Relaxed structures from a DFT study of these cases:
- the reaction OH* + BuSH → SBu* + H2O (BuSH = butanethiol) on Cu2O(100) with 5.6 bridging OH per nm² (a model of copper's native oxide)
- the reaction BuSH → SBu* + H* (by S-H scission; BuSH = butanethiol) on Cu2O(100) with 5.6 bridging OH per nm² (a model of copper's native oxide)
- butanethiol adsorbed on Cu2O(100) with 5.6 bridging OH per nm² (a model of copper's native oxide)

They can include metastable forms and reference structures, such as a clean host or a free molecule. Learned potentials proposed many of the starting structures, and made any amorphous part.

A slab (C4Cu64H24O39S), relaxed in r2SCAN+rVV10 with the first 56 atoms held:
132
Lattice="11.9648 0 0 0 11.9648 0 0 0 30" pbc="T T F"
H 2.984 0.804 6.008
H 8.967 0.816 6.012
H 5.975 3.802 6.002
H 11.955 3.81 6.005
H 2.991 6.791 6.003
H 8.97 6.787 6
H -0.001 9.783 6.015
H 5.982 9.79 6.003
O 5.976 2.989 6.521
O 11.957 2.994 6.521
O 2.989 5.976 6.522
O 8.971 5.975 6.521
O 5.98 8.975 6.521
O 11.962 8.967 6.53
O 2.984 11.954 6.526
O 8.966 11.963 6.525
Cu 1.565 0.014 7.71
Cu 4.402 0.014 7.711
Cu 7.549 0.019 7.712
Cu 10.384 0.017 7.71
Cu 1.411 3.013 7.706
Cu 4.558 3.011 7.706
Cu 7.394 3.013 7.707
Cu 10.54 3.014 7.707
Cu 1.57 6.001 7.706
Cu 4.406 5.999 7.708
Cu 7.552 5.999 7.706
Cu 10.388 6.001 7.708
Cu 1.416 8.988 7.714
Cu 4.563 8.997 7.706
Cu 7.397 8.995 7.708
Cu 10.542 8.988 7.713
O 5.975 0.001 8.656
O 2.984 2.988 8.651
O 8.967 2.99 8.653
O 5.98 5.982 8.652
O 11.962 5.983 8.652
O 2.992 8.972 8.655
O 8.968 8.971 8.656
O 11.957 11.963 8.655
Cu 2.983 1.487 9.714
Cu 5.978 1.505 9.71
Cu 8.969 1.488 9.714
Cu 11.958 1.503 9.708
Cu 2.985 4.491 9.708
Cu 5.98 4.481 9.716
Cu 8.97 4.493 9.71
Cu 11.96 4.482 9.714
Cu 2.989 7.469 9.715
Cu 5.978 7.486 9.708
Cu 8.969 7.469 9.718
Cu 11.961 7.485 9.71
Cu 2.986 10.476 9.71
Cu 5.977 10.464 9.718
Cu 8.969 10.476 9.71
Cu 11.958 10.46 9.715
O 6 2.99 10.792
O 11.946 2.991 10.784
O 3.001 5.977 10.787
O 9.005 5.977 10.794
O 5.914 8.971 10.789
O 11.945 8.97 10.798
O 2.999 11.961 10.789
O 8.977 11.963 10.791
Cu 1.481 2.977 11.843
Cu 4.504 5.97 11.847
Cu 7.416 8.968 11.842
Cu 4.501 2.97 11.854
Cu 7.489 2.986 11.872
Cu 10.47 2.99 11.877
Cu 1.522 5.995 11.874
Cu 7.508 5.976 11.86
Cu 10.499 5.987 11.871
Cu 1.435 8.965 11.922
Cu 4.43 8.966 11.88
Cu 10.444 8.973 11.862
Cu 1.511 11.946 11.863
Cu 4.488 11.953 11.867
Cu 7.486 11.957 11.866
Cu 10.475 11.959 11.86
O 2.987 2.952 12.894
O 0.033 6.024 12.94
O 6.005 5.97 12.913
O 8.919 8.972 12.892
O 0.014 11.942 12.918
O 5.988 11.954 12.932
O 8.981 2.989 12.951
O 2.943 8.958 12.968
Cu 0.016 1.563 13.842
Cu 3.093 4.516 13.844
Cu 3.028 1.401 13.872
Cu 8.973 1.412 13.89
Cu 6.008 1.564 13.875
Cu 0.029 4.431 13.852
Cu 6.021 4.395 13.861
Cu 8.98 4.565 13.891
Cu 3.117 7.366 13.867
Cu 8.939 7.403 13.854
Cu 5.988 7.543 13.865
Cu 11.745 7.607 13.901
Cu 5.976 10.379 13.878
Cu 11.762 10.372 13.902
Cu 3.046 10.55 13.88
Cu 8.931 10.54 13.854
O 11.961 2.994 15.014
O 3.176 5.928 15.028
O 5.988 2.985 15.059
O 8.915 5.995 15.058
O 5.935 8.956 15.06
O 8.899 11.948 15.057
O 3.019 11.963 15.072
H 0.8 2.986 15.547
H 4.027 5.91 15.486
S 11.489 8.996 15.509
H 3.834 0.005 15.591
H 6.8 2.982 15.58
H 9.718 6.036 15.593
H 6.736 8.959 15.598
H 9.7 11.905 15.595
H 1.936 9.131 15.725
H 1.259 6.82 16.435
C 1.122 8.955 16.436
H 3.458 7.786 17.126
H 1.095 9.802 17.126
C 1.319 7.638 17.16
H 2.874 5.426 17.767
H 0.511 7.487 17.885
C 2.672 7.577 17.861
C 2.918 6.224 18.513
H 2.736 8.373 18.612
H 3.895 6.181 18.998
H 2.161 6.01 19.271

A slab (C4Cu64H24O39S), relaxed in r2SCAN+rVV10 with the first 56 atoms held:
132
Lattice="11.9648 0 0 0 11.9648 0 0 0 30" pbc="T T F"
H 2.984 0.804 6.008
H 8.967 0.816 6.012
H 5.975 3.802 6.002
H 11.955 3.81 6.005
H 2.991 6.791 6.003
H 8.97 6.787 6
H -0.001 9.783 6.015
H 5.982 9.79 6.003
O 5.976 2.989 6.521
O 11.957 2.994 6.521
O 2.989 5.976 6.522
O 8.971 5.975 6.521
O 5.98 8.975 6.521
O 11.962 8.967 6.53
O 2.984 11.954 6.526
O 8.966 11.963 6.525
Cu 1.565 0.014 7.71
Cu 4.402 0.014 7.711
Cu 7.549 0.019 7.712
Cu 10.384 0.017 7.71
Cu 1.411 3.013 7.706
Cu 4.558 3.011 7.706
Cu 7.394 3.013 7.707
Cu 10.54 3.014 7.707
Cu 1.57 6.001 7.706
Cu 4.406 5.999 7.708
Cu 7.552 5.999 7.706
Cu 10.388 6.001 7.708
Cu 1.416 8.988 7.714
Cu 4.563 8.997 7.706
Cu 7.397 8.995 7.708
Cu 10.542 8.988 7.713
O 5.975 0.001 8.656
O 2.984 2.988 8.651
O 8.967 2.99 8.653
O 5.98 5.982 8.652
O 11.962 5.983 8.652
O 2.992 8.972 8.655
O 8.968 8.971 8.656
O 11.957 11.963 8.655
Cu 2.983 1.487 9.714
Cu 5.978 1.505 9.71
Cu 8.969 1.488 9.714
Cu 11.958 1.503 9.708
Cu 2.985 4.491 9.708
Cu 5.98 4.481 9.716
Cu 8.97 4.493 9.71
Cu 11.96 4.482 9.714
Cu 2.989 7.469 9.715
Cu 5.978 7.486 9.708
Cu 8.969 7.469 9.718
Cu 11.961 7.485 9.71
Cu 2.986 10.476 9.71
Cu 5.977 10.464 9.718
Cu 8.969 10.476 9.71
Cu 11.958 10.46 9.715
O 5.998 2.99 10.791
O 11.954 2.991 10.785
O 3 5.977 10.787
O 8.996 5.977 10.793
O 5.928 8.971 10.788
O 11.944 8.97 10.799
O 2.991 11.961 10.789
O 8.97 11.963 10.791
Cu 1.486 2.981 11.848
Cu 4.502 5.97 11.849
Cu 7.426 8.969 11.846
Cu 10.467 -0.001 11.859
Cu 4.501 2.971 11.855
Cu 7.49 2.985 11.869
Cu 10.475 2.989 11.874
Cu 1.52 5.995 11.873
Cu 7.501 5.976 11.861
Cu 10.492 5.985 11.867
Cu 1.439 8.963 11.914
Cu 4.439 8.965 11.871
Cu 10.444 8.973 11.865
Cu 1.503 11.949 11.864
Cu 4.481 11.952 11.866
Cu 7.478 11.955 11.865
O 2.99 2.96 12.901
O 8.984 2.983 12.944
O 0.028 6.018 12.934
O 6 5.972 12.918
O 8.925 8.974 12.901
O 5.98 11.949 12.93
O 0.006 11.956 12.917
O 2.949 8.953 12.956
Cu 0.016 1.575 13.847
Cu 3.096 4.524 13.85
Cu 3.011 1.401 13.868
Cu 8.968 1.41 13.89
Cu 6.004 1.561 13.871
Cu 0.026 4.431 13.855
Cu 6.018 4.394 13.86
Cu 8.975 4.559 13.886
Cu 3.122 7.366 13.866
Cu 8.938 7.4 13.854
Cu 5.986 7.545 13.869
Cu 11.739 7.596 13.899
Cu 5.973 10.377 13.88
Cu 11.77 10.386 13.901
Cu 3.031 10.543 13.871
Cu 8.928 10.545 13.858
O 11.962 3.001 15.025
O 3.178 5.935 15.036
O 5.987 2.981 15.054
O 8.906 5.987 15.053
O 5.936 8.957 15.065
O 2.99 11.957 15.062
O 8.892 11.952 15.062
H 4.029 5.917 15.492
S 11.492 8.998 15.495
H 0.806 2.994 15.552
H 6.8 2.977 15.574
H 9.706 6.025 15.592
H 6.741 8.96 15.598
H 9.694 11.91 15.599
H 3.798 11.963 15.589
H 1.941 9.104 15.711
H 1.241 6.811 16.44
C 1.124 8.947 16.423
H 1.108 9.801 17.104
C 1.299 7.635 17.161
H 3.441 7.765 17.152
H 2.825 5.414 17.787
H 0.48 7.498 17.876
C 2.644 7.564 17.877
C 2.867 6.209 18.534
H 2.704 8.361 18.627
H 3.836 6.156 19.034
H 2.096 6.003 19.281

A slab (Cu64H16O40), relaxed in r2SCAN+rVV10 with the first 56 atoms held:
120
Lattice="11.9648 0 0 0 11.9648 0 0 0 30" pbc="T T F"
H 2.984 0.804 6.008
H 8.967 0.816 6.012
H 5.975 3.802 6.002
H 11.955 3.81 6.005
H 2.991 6.791 6.003
H 8.97 6.787 6
H -0.001 9.783 6.015
H 5.982 9.79 6.003
O 5.976 2.989 6.521
O 11.957 2.994 6.521
O 2.989 5.976 6.522
O 8.971 5.975 6.521
O 5.98 8.975 6.521
O 11.962 8.967 6.53
O 2.984 11.954 6.526
O 8.966 11.963 6.525
Cu 1.565 0.014 7.71
Cu 4.402 0.014 7.711
Cu 7.549 0.019 7.712
Cu 10.384 0.017 7.71
Cu 1.411 3.013 7.706
Cu 4.558 3.011 7.706
Cu 7.394 3.013 7.707
Cu 10.54 3.014 7.707
Cu 1.57 6.001 7.706
Cu 4.406 5.999 7.708
Cu 7.552 5.999 7.706
Cu 10.388 6.001 7.708
Cu 1.416 8.988 7.714
Cu 4.563 8.997 7.706
Cu 7.397 8.995 7.708
Cu 10.542 8.988 7.713
O 5.975 0.001 8.656
O 2.984 2.988 8.651
O 8.967 2.99 8.653
O 5.98 5.982 8.652
O 11.962 5.983 8.652
O 2.992 8.972 8.655
O 8.968 8.971 8.656
O 11.957 11.963 8.655
Cu 2.983 1.487 9.714
Cu 5.978 1.505 9.71
Cu 8.969 1.488 9.714
Cu 11.958 1.503 9.708
Cu 2.985 4.491 9.708
Cu 5.98 4.481 9.716
Cu 8.97 4.493 9.71
Cu 11.96 4.482 9.714
Cu 2.989 7.469 9.715
Cu 5.978 7.486 9.708
Cu 8.969 7.469 9.718
Cu 11.961 7.485 9.71
Cu 2.986 10.476 9.71
Cu 5.977 10.464 9.718
Cu 8.969 10.476 9.71
Cu 11.958 10.46 9.715
O 5.977 2.99 10.792
O 11.958 2.99 10.788
O 2.991 5.977 10.789
O 8.975 5.978 10.792
O 5.974 8.971 10.791
O 11.959 8.97 10.792
O 2.989 11.962 10.791
O 8.974 11.962 10.79
Cu 1.486 2.986 11.861
Cu 4.488 2.986 11.869
Cu 7.471 2.986 11.864
Cu 10.471 2.985 11.868
Cu 1.504 5.975 11.868
Cu 4.484 5.975 11.862
Cu 7.486 5.975 11.869
Cu 10.468 5.975 11.865
Cu 1.487 8.968 11.865
Cu 4.487 8.967 11.87
Cu 7.468 8.967 11.863
Cu 10.47 8.966 11.868
Cu 1.502 11.957 11.869
Cu 4.483 11.96 11.863
Cu 7.485 11.959 11.867
Cu 10.466 11.959 11.864
O 2.985 2.986 12.926
O 8.971 2.984 12.929
O 0.005 5.974 12.928
O 5.984 5.974 12.927
O 2.986 8.968 12.93
O 8.968 8.965 12.927
O 0.002 11.955 12.929
O 5.984 11.959 12.927
Cu 3.007 1.415 13.873
Cu 8.99 1.41 13.874
Cu 0.007 1.565 13.873
Cu 5.998 1.567 13.872
Cu 0.007 4.401 13.873
Cu 5.998 4.402 13.874
Cu 3.012 4.558 13.874
Cu 8.989 4.557 13.874
Cu 3.013 7.394 13.875
Cu 8.989 7.393 13.873
Cu 0.009 7.548 13.874
Cu 5.993 7.549 13.872
Cu 0.007 10.382 13.875
Cu 5.993 10.385 13.873
Cu 3.013 10.542 13.874
Cu 8.988 10.538 13.873
O 5.971 2.984 15.059
O 11.936 2.983 15.059
O 2.991 5.975 15.059
O 8.961 5.975 15.059
O 5.964 8.967 15.057
O 11.939 8.965 15.061
O 2.985 11.961 15.058
O 8.962 11.956 15.058
H 3.795 0 15.583
H 0.777 2.983 15.59
H 6.781 2.984 15.584
H 3.803 5.975 15.582
H 9.771 5.976 15.586
H 0.78 8.965 15.592
H 6.773 8.966 15.584
H 9.771 11.954 15.585

A slab (C4Cu64H26O40S), relaxed in r2SCAN+rVV10 with the first 56 atoms held:
135
Lattice="11.9648 0 0 0 11.9648 0 0 0 30" pbc="T T F"
H 2.984 0.804 6.008
H 8.967 0.816 6.012
H 5.975 3.802 6.002
H 11.955 3.81 6.005
H 2.991 6.791 6.003
H 8.97 6.787 6
H -0.001 9.783 6.015
H 5.982 9.79 6.003
O 5.976 2.989 6.521
O 11.957 2.994 6.521
O 2.989 5.976 6.522
O 8.971 5.975 6.521
O 5.98 8.975 6.521
O 11.962 8.967 6.53
O 2.984 11.954 6.526
O 8.966 11.963 6.525
Cu 1.565 0.014 7.71
Cu 4.402 0.014 7.711
Cu 7.549 0.019 7.712
Cu 10.384 0.017 7.71
Cu 1.411 3.013 7.706
Cu 4.558 3.011 7.706
Cu 7.394 3.013 7.707
Cu 10.54 3.014 7.707
Cu 1.57 6.001 7.706
Cu 4.406 5.999 7.708
Cu 7.552 5.999 7.706
Cu 10.388 6.001 7.708
Cu 1.416 8.988 7.714
Cu 4.563 8.997 7.706
Cu 7.397 8.995 7.708
Cu 10.542 8.988 7.713
O 5.975 0.001 8.656
O 2.984 2.988 8.651
O 8.967 2.99 8.653
O 5.98 5.982 8.652
O 11.962 5.983 8.652
O 2.992 8.972 8.655
O 8.968 8.971 8.656
O 11.957 11.963 8.655
Cu 2.983 1.487 9.714
Cu 5.978 1.505 9.71
Cu 8.969 1.488 9.714
Cu 11.958 1.503 9.708
Cu 2.985 4.491 9.708
Cu 5.98 4.481 9.716
Cu 8.97 4.493 9.71
Cu 11.96 4.482 9.714
Cu 2.989 7.469 9.715
Cu 5.978 7.486 9.708
Cu 8.969 7.469 9.718
Cu 11.961 7.485 9.71
Cu 2.986 10.476 9.71
Cu 5.977 10.464 9.718
Cu 8.969 10.476 9.71
Cu 11.958 10.46 9.715
O 0.007 2.99 10.788
O 5.996 2.989 10.789
O 2.962 5.979 10.781
O 8.982 5.978 10.791
O 0.081 8.97 10.799
O 5.951 8.97 10.788
O 2.983 11.961 10.799
O 8.887 11.962 10.786
Cu 4.455 5.953 11.844
Cu 7.476 5.958 11.843
Cu 7.47 8.958 11.828
Cu 10.524 8.96 11.836
Cu 10.403 11.945 11.816
Cu 4.436 0.009 11.925
Cu 7.409 0.011 11.885
Cu 1.508 2.96 11.854
Cu 4.517 2.958 11.873
Cu 7.481 2.987 11.872
Cu 10.477 2.991 11.858
Cu 1.478 5.987 11.86
Cu 10.474 5.988 11.866
Cu 1.557 9.005 11.918
Cu 4.498 9.01 11.916
Cu 1.475 11.948 11.852
O 3.014 2.904 12.914
O 8.983 2.996 12.932
O 5.962 5.908 12.884
O -0.001 5.996 12.944
O 8.995 8.948 12.859
O 11.905 11.943 12.866
O 5.932 0.031 12.989
O 3.04 9.076 13.026
Cu 11.86 1.56 13.815
Cu 6.093 4.352 13.848
Cu 2.874 4.511 13.793
Cu 8.993 7.391 13.838
Cu 6.065 7.473 13.83
Cu 6.118 10.356 13.816
Cu 11.905 10.384 13.845
Cu 8.992 10.516 13.82
Cu 2.673 1.34 13.874
Cu 9.003 1.409 13.856
Cu 6.075 1.608 13.921
Cu 11.927 4.41 13.871
Cu 8.999 4.576 13.873
Cu 2.971 7.449 13.884
Cu 11.958 7.57 13.891
Cu 2.782 10.651 14.004
O 2.789 5.953 14.933
O 11.796 2.972 15.023
O 6.125 8.909 14.975
O 8.986 11.933 15.014
O 8.967 5.997 15.057
O 11.863 8.992 15.068
O 6.127 3.011 15.153
H 6.937 8.895 15.496
H 9.801 11.923 15.532
S 2.242 0.076 15.552
H 0.62 2.91 15.577
H 7.002 3.013 15.565
H 3.479 5.79 15.605
H 9.783 6.005 15.572
H 0.698 9.037 15.608
H 5.233 11.5 15.7
H 5.033 4.037 16.262
H 3.933 1.433 16.613
H 7.515 10.858 16.721
C 4.773 11.418 16.696
C 3.601 0.405 16.769
O 4.506 4.677 16.777
H 4.429 10.382 16.782
H 3.888 4.141 17.28
H 6.175 0.787 17.632
H 3.11 0.349 17.745
C 7.009 10.765 17.686
H 6.681 9.73 17.811
C 5.825 11.72 17.758
H 7.744 10.98 18.464
H 5.363 11.669 18.75

A slab (C4Cu64H26O40S), relaxed in r2SCAN+rVV10 with the first 56 atoms held:
135
Lattice="11.9648 0 0 0 11.9648 0 0 0 30" pbc="T T F"
H 2.984 0.804 6.008
H 8.967 0.816 6.012
H 5.975 3.802 6.002
H 11.955 3.81 6.005
H 2.991 6.791 6.003
H 8.97 6.787 6
H 5.982 9.79 6.003
H 11.963 9.783 6.015
O 5.976 2.989 6.521
O 11.957 2.994 6.521
O 2.989 5.976 6.522
O 8.971 5.975 6.521
O 5.98 8.975 6.521
O 11.962 8.967 6.53
O 2.984 11.954 6.526
O 8.966 11.963 6.525
Cu 1.565 0.014 7.71
Cu 4.402 0.014 7.711
Cu 7.549 0.019 7.712
Cu 10.384 0.017 7.71
Cu 1.411 3.013 7.706
Cu 4.558 3.011 7.706
Cu 7.394 3.013 7.707
Cu 10.54 3.014 7.707
Cu 1.57 6.001 7.707
Cu 4.406 5.999 7.709
Cu 7.552 5.999 7.706
Cu 10.388 6.001 7.708
Cu 1.416 8.988 7.714
Cu 4.563 8.997 7.707
Cu 7.397 8.995 7.708
Cu 10.542 8.988 7.713
O 5.975 0.001 8.656
O 2.984 2.989 8.651
O 8.967 2.991 8.653
O 5.98 5.982 8.652
O 11.962 5.983 8.652
O 2.992 8.972 8.655
O 8.968 8.971 8.656
O 11.957 11.963 8.655
Cu 2.983 1.487 9.713
Cu 5.978 1.505 9.71
Cu 8.969 1.488 9.714
Cu 11.959 1.503 9.708
Cu 2.985 4.491 9.708
Cu 5.98 4.481 9.716
Cu 8.97 4.493 9.71
Cu 11.96 4.482 9.714
Cu 2.989 7.469 9.715
Cu 5.978 7.486 9.708
Cu 8.969 7.469 9.718
Cu 11.961 7.485 9.71
Cu 2.986 10.476 9.71
Cu 5.977 10.463 9.717
Cu 8.969 10.476 9.71
Cu 11.958 10.46 9.715
O 0.024 2.991 10.788
O 5.963 2.99 10.788
O 2.97 5.977 10.79
O 8.968 5.978 10.792
O 5.992 8.97 10.79
O 11.932 8.969 10.795
O 3.018 11.962 10.788
O 8.973 11.963 10.791
Cu 7.463 2.976 11.847
Cu 10.489 2.987 11.848
Cu 1.522 11.953 11.849
Cu 10.486 11.955 11.84
Cu 1.512 2.99 11.87
Cu 4.49 2.982 11.885
Cu 1.486 5.982 11.875
Cu 4.468 5.966 11.855
Cu 7.473 5.971 11.86
Cu 10.454 5.983 11.876
Cu 1.468 8.956 11.857
Cu 4.494 8.957 11.856
Cu 7.476 8.98 11.878
Cu 10.447 8.97 11.885
Cu 4.503 11.956 11.872
Cu 7.499 11.951 11.892
O 8.975 2.976 12.888
O 5.969 5.951 12.915
O 11.953 5.991 12.942
O 2.982 8.941 12.901
O 0.025 11.952 12.906
O 5.994 11.953 12.947
O 2.999 2.983 12.956
O 8.958 8.985 12.966
Cu 0.067 1.573 13.84
Cu 2.957 1.396 13.879
Cu 9.136 1.429 13.856
Cu 6.027 1.562 13.887
Cu 0.03 4.412 13.876
Cu 6.008 4.385 13.874
Cu 8.966 4.529 13.859
Cu 3.016 4.561 13.894
Cu 3.012 7.385 13.874
Cu 8.935 7.38 13.872
Cu 5.975 7.524 13.864
Cu 11.943 7.562 13.892
Cu 0.019 10.372 13.853
Cu 5.962 10.364 13.868
Cu 2.954 10.506 13.858
Cu 9.139 10.573 13.887
O 0.04 2.98 15.045
O 8.859 5.94 15.033
O 5.958 8.941 15.04
O 2.853 11.924 15.036
O 9.351 0.041 15.055
O 6.023 2.977 15.076
O 2.993 5.982 15.077
O 11.915 8.981 15.088
H 10.278 0.068 15.334
H 6.809 8.943 15.517
H 0.862 2.988 15.552
H 6.855 2.995 15.565
H 3.811 5.991 15.589
H 0.76 8.972 15.614
H 3.615 11.913 15.629
H 9.598 5.955 15.653
H 7.019 11.227 16.123
H 9.994 9.015 16.152
H 5.111 0.839 16.607
S 8.803 8.804 16.754
H 7.5 0.61 17.115
C 6.882 11.671 17.116
H 4.785 11.147 17.2
C 5.419 0.067 17.32
H 9.425 11.015 17.472
C 8.825 10.223 17.919
C 7.405 10.717 18.183
H 5.238 0.467 18.321
H 6.728 9.86 18.283
H 9.304 9.886 18.837
H 7.393 11.225 19.154
